Relaxed surfaces of ZnIr5Co2 (P-6m2)

Miller indices refer to the conventional cell with roughly a = 2.7 Å, c = 17.0 Å. A slab's termination, or an adsorbate's site, needn't be the most stable one. Unless it was free, the lattice is the bulk crystal's, which may come from another functional.

A (10-10) slab (8 Co, 20 Ir and 4 Zn atoms, net moment 22.7 μB), relaxed in r2SCAN with the first 16 atoms held:
32
Lattice="2.7015 0 0 0 17.0347 0 0 0 22.8985" pbc="T T F"
Zn 1.351 0 9.5
Ir 0 2.154 10.279
Co 0 6.429 10.279
Co 0 10.605 10.279
Ir 0 14.881 10.279
Ir 1.351 4.381 11.059
Ir 1.351 8.517 11.059
Ir 1.351 12.654 11.059
Zn 0 0 11.839
Ir 1.351 2.154 12.619
Co 1.351 6.429 12.619
Co 1.351 10.605 12.619
Ir 1.351 14.881 12.619
Ir 0 4.381 13.399
Ir 0 8.517 13.399
Ir 0 12.654 13.399
Zn 0 0 7.13
Ir 1.351 2.135 7.959
Ir 1.351 14.9 7.959
Co 1.351 6.405 8.232
Co 1.351 10.629 8.232
Ir 0 4.299 8.673
Ir 0 8.517 8.719
Ir 0 12.736 8.673
Ir 0 2.197 14.946
Co 0 6.429 14.914
Co 0 10.606 14.914
Ir 0 14.838 14.946
Zn 1.351 0 14.983
Ir 1.351 8.517 15.649
Ir 1.351 4.334 15.662
Ir 1.351 12.701 15.662

A (10-10) slab (8 Co, 20 Ir and 4 Zn atoms, net moment 22.7 μB), relaxed in r2SCAN with the first 16 atoms held:
32
Lattice="2.7015 0 0 0 17.0347 0 0 0 22.8985" pbc="T T F"
Zn 0 0 5.88
Ir 1.351 2.135 6.709
Ir 1.351 14.9 6.709
Co 1.351 6.405 6.982
Co 1.351 10.629 6.982
Ir 0 4.299 7.423
Ir 0 12.736 7.423
Ir 0 8.517 7.469
Zn 1.351 0 8.25
Ir 0 2.154 9.029
Co 0 6.429 9.029
Co 0 10.605 9.029
Ir 0 14.881 9.029
Ir 1.351 4.381 9.809
Ir 1.351 8.517 9.809
Ir 1.351 12.654 9.809
Zn 0 0 10.85
Co 1.351 6.447 11.313
Co 1.351 10.587 11.313
Ir 1.351 2.141 11.366
Ir 1.351 14.893 11.366
Ir 0 4.439 12.082
Ir 0 8.517 12.098
Ir 0 12.596 12.082
Co 0 6.441 13.632
Co 0 10.593 13.632
Ir 0 2.205 13.674
Ir 0 14.829 13.674
Zn 1.351 0 13.865
Ir 1.351 4.346 14.355
Ir 1.351 8.517 14.366
Ir 1.351 12.689 14.355

A (10-10) slab (8 Co, 20 Ir and 4 Zn atoms, net moment 22.5 μB), relaxed in r2SCAN with the first 16 atoms held:
32
Lattice="2.7015 0 0 0 17.0347 0 0 0 22.8985" pbc="T T F"
Ir 1.351 4.334 5.987
Ir 1.351 8.517 5.999
Ir 1.351 12.701 5.987
Zn 1.351 0 6.665
Ir 0 2.197 6.703
Co 0 6.429 6.735
Co 0 10.606 6.735
Ir 0 14.838 6.703
Ir 0 4.381 8.25
Ir 0 8.517 8.25
Ir 0 12.654 8.25
Ir 1.351 2.154 9.029
Co 1.351 6.429 9.029
Co 1.351 10.605 9.029
Ir 1.351 14.881 9.029
Zn 0 0 9.809
Ir 1.351 4.368 10.572
Ir 1.351 8.517 10.563
Ir 1.351 12.667 10.572
Ir 0 2.101 11.348
Co 0 6.408 11.281
Co 0 10.627 11.281
Ir 0 14.934 11.348
Zn 1.351 0 12.186
Ir 0 4.284 12.942
Ir 0 8.517 12.886
Ir 0 12.751 12.942
Co 1.351 6.399 13.34
Co 1.351 10.635 13.34
Ir 1.351 2.136 13.681
Ir 1.351 14.898 13.681
Zn 0 0 14.532

A (10-10) slab with N added as an adsorbate (24 Co, 60 Ir, 1 N and 12 Zn atoms, net moment 66.9 μB), relaxed in r2SCAN with the first 48 atoms held:
97
Lattice="8.1046 0 0 0 17.0347 0 0 0 22.8985" pbc="T T F"
Zn 0 0 5.88
Zn 2.702 0 5.88
Zn 5.403 0 5.88
Ir 1.351 2.135 6.709
Ir 4.052 2.135 6.709
Ir 6.754 2.135 6.709
Ir 1.351 14.9 6.709
Ir 4.052 14.9 6.709
Ir 6.754 14.9 6.709
Co 1.351 6.405 6.982
Co 4.052 6.405 6.982
Co 6.754 6.405 6.982
Co 1.351 10.629 6.982
Co 4.052 10.629 6.982
Co 6.754 10.629 6.982
Ir 0 4.299 7.423
Ir 2.702 4.299 7.423
Ir 5.403 4.299 7.423
Ir 0 12.736 7.423
Ir 2.702 12.736 7.423
Ir 5.403 12.736 7.423
Ir 0 8.517 7.469
Ir 2.702 8.517 7.469
Ir 5.403 8.517 7.469
Zn 1.351 0 8.25
Zn 4.052 0 8.25
Zn 6.754 0 8.25
Ir 0 2.154 9.029
Ir 2.702 2.154 9.029
Ir 5.403 2.154 9.029
Co 0 6.429 9.029
Co 2.702 6.429 9.029
Co 5.403 6.429 9.029
Co 0 10.605 9.029
Co 2.702 10.605 9.029
Co 5.403 10.605 9.029
Ir 0 14.881 9.029
Ir 2.702 14.881 9.029
Ir 5.403 14.881 9.029
Ir 1.351 4.381 9.809
Ir 4.052 4.381 9.809
Ir 6.754 4.381 9.809
Ir 1.351 8.517 9.809
Ir 4.052 8.517 9.809
Ir 6.754 8.517 9.809
Ir 1.351 12.654 9.809
Ir 4.052 12.654 9.809
Ir 6.754 12.654 9.809
Zn 0 17.03 10.846
Zn 2.703 -0.001 10.857
Zn 5.402 -0.001 10.857
Co 1.349 6.446 11.33
Co 4.052 6.448 11.317
Co 6.756 6.446 11.33
Co 1.355 10.59 11.317
Co 4.052 10.581 11.318
Co 6.75 10.59 11.317
Ir 1.348 2.136 11.359
Ir 4.052 2.145 11.356
Ir 6.757 2.136 11.359
Ir 1.349 14.891 11.363
Ir 4.052 14.893 11.366
Ir 6.755 14.891 11.363
Ir 0 4.445 12.091
Ir 2.699 4.425 12.078
Ir 5.406 4.425 12.078
Ir 0 8.514 12.074
Ir 2.676 8.516 12.117
Ir 5.429 8.516 12.117
Ir 0 12.6 12.081
Ir 2.704 12.605 12.075
Ir 5.4 12.605 12.075
Co 2.745 6.414 13.628
Co 5.36 6.414 13.628
Co 0 10.598 13.61
Co 2.721 10.624 13.633
Co 5.384 10.624 13.633
Ir 0 2.185 13.665
Ir 2.702 2.167 13.66
Ir 5.403 2.167 13.66
Ir 0 14.829 13.673
Ir 2.702 14.826 13.675
Ir 5.403 14.826 13.675
Co 0 6.383 13.787
Zn 1.348 17.019 13.887
Zn 4.052 17.015 13.905
Zn 6.757 17.019 13.887
Ir 1.369 4.295 14.355
Ir 4.052 4.299 14.353
Ir 6.736 4.295 14.355
Ir 1.441 8.537 14.431
Ir 4.052 8.53 14.359
Ir 6.664 8.537 14.431
Ir 1.349 12.693 14.358
Ir 4.052 12.698 14.364
Ir 6.755 12.693 14.358
N 0 7.586 15.212

A (10-10) slab with N added as an adsorbate (24 Co, 60 Ir, 1 N and 12 Zn atoms, net moment 67.2 μB), relaxed in r2SCAN with the first 48 atoms held:
97
Lattice="8.1046 0 0 0 17.0347 0 0 0 22.8985" pbc="T T F"
Zn 0 0 5.88
Zn 2.702 0 5.88
Zn 5.403 0 5.88
Ir 1.351 2.135 6.709
Ir 4.052 2.135 6.709
Ir 6.754 2.135 6.709
Ir 1.351 14.9 6.709
Ir 4.052 14.9 6.709
Ir 6.754 14.9 6.709
Co 1.351 6.405 6.982
Co 4.052 6.405 6.982
Co 6.754 6.405 6.982
Co 1.351 10.629 6.982
Co 4.052 10.629 6.982
Co 6.754 10.629 6.982
Ir 0 4.299 7.423
Ir 2.702 4.299 7.423
Ir 5.403 4.299 7.423
Ir 0 12.736 7.423
Ir 2.702 12.736 7.423
Ir 5.403 12.736 7.423
Ir 0 8.517 7.469
Ir 2.702 8.517 7.469
Ir 5.403 8.517 7.469
Zn 1.351 0 8.25
Zn 4.052 0 8.25
Zn 6.754 0 8.25
Ir 0 2.154 9.029
Ir 2.702 2.154 9.029
Ir 5.403 2.154 9.029
Co 0 6.429 9.029
Co 2.702 6.429 9.029
Co 5.403 6.429 9.029
Co 0 10.605 9.029
Co 2.702 10.605 9.029
Co 5.403 10.605 9.029
Ir 0 14.881 9.029
Ir 2.702 14.881 9.029
Ir 5.403 14.881 9.029
Ir 1.351 4.381 9.809
Ir 4.052 4.381 9.809
Ir 6.754 4.381 9.809
Ir 1.351 8.517 9.809
Ir 4.052 8.517 9.809
Ir 6.754 8.517 9.809
Ir 1.351 12.654 9.809
Ir 4.052 12.654 9.809
Ir 6.754 12.654 9.809
Zn 0 0 10.861
Zn 2.703 0 10.854
Zn 5.401 0 10.854
Co 1.358 6.446 11.315
Co 6.746 6.446 11.315
Co 4.052 6.455 11.326
Co 1.358 10.589 11.315
Co 4.052 10.579 11.326
Co 6.746 10.589 11.315
Ir 1.352 2.144 11.362
Ir 4.052 2.145 11.362
Ir 6.753 2.144 11.362
Ir 1.352 14.89 11.362
Ir 4.052 14.89 11.362
Ir 6.753 14.89 11.362
Ir 0 4.43 12.077
Ir 2.704 4.439 12.084
Ir 5.4 4.439 12.084
Ir 0 8.517 12.071
Ir 2.683 8.517 12.123
Ir 5.421 8.517 12.123
Ir 0 12.605 12.077
Ir 2.704 12.595 12.084
Ir 5.4 12.595 12.084
Co 0 6.429 13.594
Co 0 10.605 13.594
Ir 0 2.197 13.669
Ir 2.704 2.198 13.67
Ir 5.401 2.198 13.67
Co 2.705 6.44 13.65
Co 5.4 6.44 13.65
Co 2.705 10.595 13.65
Co 5.4 10.595 13.65
Ir 0 14.837 13.669
Ir 2.704 14.837 13.67
Ir 5.401 14.837 13.67
Zn 1.351 0 13.889
Zn 4.052 0 13.888
Zn 6.754 0 13.889
Ir 1.348 4.333 14.35
Ir 4.052 4.333 14.354
Ir 6.756 4.333 14.35
Ir 4.052 8.517 14.374
Ir 1.348 12.702 14.35
Ir 4.052 12.702 14.354
Ir 6.756 12.702 14.35
Ir 1.423 8.517 14.502
Ir 6.681 8.517 14.502
N 0 8.517 15.661

A (10-10) slab with O added as an adsorbate (24 Co, 60 Ir, 1 O and 12 Zn atoms, net moment 67.9 μB), relaxed in r2SCAN with the first 48 atoms held:
97
Lattice="8.1046 0 0 0 17.0347 0 0 0 22.8985" pbc="T T F"
Zn 0 0 5.88
Zn 2.702 0 5.88
Zn 5.403 0 5.88
Ir 1.351 2.135 6.709
Ir 4.052 2.135 6.709
Ir 6.754 2.135 6.709
Ir 1.351 14.9 6.709
Ir 4.052 14.9 6.709
Ir 6.754 14.9 6.709
Co 1.351 6.405 6.982
Co 4.052 6.405 6.982
Co 6.754 6.405 6.982
Co 1.351 10.629 6.982
Co 4.052 10.629 6.982
Co 6.754 10.629 6.982
Ir 0 4.299 7.423
Ir 2.702 4.299 7.423
Ir 5.403 4.299 7.423
Ir 0 12.736 7.423
Ir 2.702 12.736 7.423
Ir 5.403 12.736 7.423
Ir 0 8.517 7.469
Ir 2.702 8.517 7.469
Ir 5.403 8.517 7.469
Zn 1.351 0 8.25
Zn 4.052 0 8.25
Zn 6.754 0 8.25
Ir 0 2.154 9.029
Ir 2.702 2.154 9.029
Ir 5.403 2.154 9.029
Co 0 6.429 9.029
Co 2.702 6.429 9.029
Co 5.403 6.429 9.029
Co 0 10.605 9.029
Co 2.702 10.605 9.029
Co 5.403 10.605 9.029
Ir 0 14.881 9.029
Ir 2.702 14.881 9.029
Ir 5.403 14.881 9.029
Ir 1.351 4.381 9.809
Ir 4.052 4.381 9.809
Ir 6.754 4.381 9.809
Ir 1.351 8.517 9.809
Ir 4.052 8.517 9.809
Ir 6.754 8.517 9.809
Ir 1.351 12.654 9.809
Ir 4.052 12.654 9.809
Ir 6.754 12.654 9.809
Zn 2.702 0 10.863
Zn 5.405 0 10.855
Zn 8.102 0 10.855
Co 1.347 6.448 11.316
Co 4.056 6.448 11.316
Co 6.754 6.453 11.325
Co 1.347 10.587 11.316
Co 4.056 10.587 11.316
Co 6.754 10.581 11.325
Ir 1.349 2.144 11.364
Ir 4.054 2.144 11.364
Ir 6.754 2.145 11.364
Ir 1.349 14.891 11.364
Ir 4.054 14.891 11.364
Ir 6.754 14.889 11.364
Ir 2.702 4.427 12.076
Ir 5.405 4.442 12.084
Ir 8.102 4.442 12.084
Ir 0.009 8.517 12.109
Ir 2.702 8.517 12.086
Ir 5.394 8.517 12.109
Ir 2.702 12.608 12.076
Ir 5.405 12.593 12.084
Ir 8.102 12.593 12.084
Co 2.702 6.431 13.589
Co 0.011 6.451 13.647
Co 5.393 6.451 13.647
Co 0.011 10.583 13.647
Co 2.702 10.603 13.589
Co 5.393 10.583 13.647
Ir 2.702 2.199 13.67
Ir 5.406 2.203 13.673
Ir 8.102 2.203 13.673
Ir 2.702 14.836 13.67
Ir 5.406 14.832 13.673
Ir 8.102 14.832 13.673
Zn 1.348 0 13.883
Zn 4.055 0 13.883
Zn 6.754 0 13.874
Ir 1.355 4.34 14.348
Ir 4.049 4.34 14.348
Ir 6.754 4.347 14.349
Ir 1.355 12.695 14.348
Ir 4.049 12.695 14.348
Ir 6.754 12.688 14.349
Ir 6.754 8.517 14.351
Ir 1.313 8.517 14.486
Ir 4.09 8.517 14.486
O 2.702 8.517 15.818

A (10-10) slab with O added as an adsorbate (24 Co, 60 Ir, 1 O and 12 Zn atoms, net moment 67.2 μB), relaxed in r2SCAN with the first 48 atoms held:
97
Lattice="8.1046 0 0 0 17.0347 0 0 0 22.8985" pbc="T T F"
Zn 0 0 5.88
Zn 2.702 0 5.88
Zn 5.403 0 5.88
Ir 1.351 2.135 6.709
Ir 4.052 2.135 6.709
Ir 6.754 2.135 6.709
Ir 1.351 14.9 6.709
Ir 4.052 14.9 6.709
Ir 6.754 14.9 6.709
Co 1.351 6.405 6.982
Co 4.052 6.405 6.982
Co 6.754 6.405 6.982
Co 1.351 10.629 6.982
Co 4.052 10.629 6.982
Co 6.754 10.629 6.982
Ir 0 4.299 7.423
Ir 2.702 4.299 7.423
Ir 5.403 4.299 7.423
Ir 0 12.736 7.423
Ir 2.702 12.736 7.423
Ir 5.403 12.736 7.423
Ir 0 8.517 7.469
Ir 2.702 8.517 7.469
Ir 5.403 8.517 7.469
Zn 1.351 0 8.25
Zn 4.052 0 8.25
Zn 6.754 0 8.25
Ir 0 2.154 9.029
Ir 2.702 2.154 9.029
Ir 5.403 2.154 9.029
Co 0 6.429 9.029
Co 2.702 6.429 9.029
Co 5.403 6.429 9.029
Co 0 10.605 9.029
Co 2.702 10.605 9.029
Co 5.403 10.605 9.029
Ir 0 14.881 9.029
Ir 2.702 14.881 9.029
Ir 5.403 14.881 9.029
Ir 1.351 4.381 9.809
Ir 4.052 4.381 9.809
Ir 6.754 4.381 9.809
Ir 1.351 8.517 9.809
Ir 4.052 8.517 9.809
Ir 6.754 8.517 9.809
Ir 1.351 12.654 9.809
Ir 4.052 12.654 9.809
Ir 6.754 12.654 9.809
Zn 2.702 0 10.856
Zn 5.403 0 10.856
Zn 0 17.032 10.852
Co 1.347 6.447 11.327
Co 6.757 6.447 11.327
Co 4.052 6.451 11.315
Co 1.35 10.592 11.314
Co 4.052 10.579 11.316
Co 6.755 10.592 11.314
Ir 1.347 2.142 11.359
Ir 4.052 2.144 11.36
Ir 6.757 2.142 11.359
Ir 1.351 14.892 11.365
Ir 4.052 14.891 11.367
Ir 6.754 14.892 11.365
Ir 0 4.45 12.1
Ir 2.701 4.431 12.08
Ir 5.404 4.431 12.08
Ir 0 8.514 12.079
Ir 2.674 8.521 12.11
Ir 5.431 8.521 12.11
Ir 0 12.602 12.083
Ir 2.704 12.602 12.077
Ir 5.401 12.602 12.077
Co 2.745 6.423 13.629
Co 5.36 6.423 13.629
Co 0 10.59 13.612
Co 2.703 10.615 13.629
Co 5.402 10.615 13.629
Ir 0 2.185 13.668
Ir 2.703 2.17 13.661
Ir 5.402 2.17 13.661
Co 0 6.397 13.739
Ir 0 14.832 13.675
Ir 2.702 14.826 13.676
Ir 5.403 14.826 13.676
Zn 1.35 17.02 13.889
Zn 4.052 17.016 13.899
Zn 6.755 17.02 13.889
Ir 4.052 8.571 14.345
Ir 1.369 4.296 14.354
Ir 4.052 4.303 14.353
Ir 6.736 4.296 14.354
Ir 1.45 8.522 14.423
Ir 6.655 8.522 14.423
Ir 1.348 12.692 14.355
Ir 4.052 12.694 14.358
Ir 6.757 12.692 14.355
O 0 7.536 15.334

A (10-10) slab with O added as an adsorbate (24 Co, 60 Ir, 1 O and 12 Zn atoms, net moment 67.5 μB), relaxed in r2SCAN with the first 48 atoms held:
97
Lattice="8.1046 0 0 0 17.0347 0 0 0 22.8985" pbc="T T F"
Ir 1.351 4.334 5.987
Ir 4.052 4.334 5.987
Ir 6.754 4.334 5.987
Ir 1.351 8.517 5.999
Ir 4.052 8.517 5.999
Ir 6.754 8.517 5.999
Ir 1.351 12.701 5.987
Ir 4.052 12.701 5.987
Ir 6.754 12.701 5.987
Zn 1.351 0 6.665
Zn 4.052 0 6.665
Zn 6.754 0 6.665
Ir 0 2.197 6.703
Ir 2.702 2.197 6.703
Ir 5.403 2.197 6.703
Co 0 6.429 6.735
Co 2.702 6.429 6.735
Co 5.403 6.429 6.735
Co 0 10.606 6.735
Co 2.702 10.606 6.735
Co 5.403 10.606 6.735
Ir 0 14.838 6.703
Ir 2.702 14.838 6.703
Ir 5.403 14.838 6.703
Ir 0 4.381 8.25
Ir 2.702 4.381 8.25
Ir 5.403 4.381 8.25
Ir 0 8.517 8.25
Ir 2.702 8.517 8.25
Ir 5.403 8.517 8.25
Ir 0 12.654 8.25
Ir 2.702 12.654 8.25
Ir 5.403 12.654 8.25
Ir 1.351 2.154 9.029
Ir 4.052 2.154 9.029
Ir 6.754 2.154 9.029
Co 1.351 6.429 9.029
Co 4.052 6.429 9.029
Co 6.754 6.429 9.029
Co 1.351 10.605 9.029
Co 4.052 10.605 9.029
Co 6.754 10.605 9.029
Ir 1.351 14.881 9.029
Ir 4.052 14.881 9.029
Ir 6.754 14.881 9.029
Zn 0 0 9.809
Zn 2.702 0 9.809
Zn 5.403 0 9.809
Ir 1.352 4.367 10.569
Ir 4.052 4.385 10.575
Ir 6.753 4.367 10.569
Ir 1.339 8.515 10.584
Ir 4.052 8.502 10.559
Ir 6.766 8.515 10.584
Ir 1.351 12.67 10.573
Ir 4.052 12.669 10.572
Ir 6.753 12.67 10.573
Ir 0 2.103 11.346
Ir 2.707 2.106 11.342
Ir 5.398 2.106 11.342
Co 0 6.388 11.305
Co 2.654 6.399 11.339
Co 5.45 6.399 11.339
Co 0 10.632 11.279
Co 2.699 10.629 11.266
Co 5.405 10.629 11.266
Ir 0 14.932 11.347
Ir 2.702 14.933 11.344
Ir 5.403 14.933 11.344
Zn 1.354 0 12.182
Zn 4.052 0 12.187
Zn 6.751 0 12.182
Ir 0 4.242 12.92
Ir 2.699 4.279 12.945
Ir 5.406 4.279 12.945
Ir 0 8.509 12.904
Ir 2.738 8.513 12.872
Ir 5.366 8.513 12.872
Ir 2.701 12.75 12.944
Ir 5.404 12.75 12.944
Ir 0 12.75 12.944
Co 1.361 10.627 13.309
Co 4.052 10.636 13.33
Co 6.744 10.627 13.309
Co 4.052 6.382 13.375
Co 1.386 6.338 13.512
Co 6.719 6.337 13.511
Ir 1.355 2.122 13.685
Ir 4.052 2.125 13.686
Ir 6.75 2.122 13.685
Ir 1.351 14.893 13.68
Ir 4.052 14.897 13.682
Ir 6.754 14.893 13.68
O 0 7.214 14.443
Zn 0 17.029 14.534
Zn 2.702 17.025 14.537
Zn 5.403 17.025 14.537
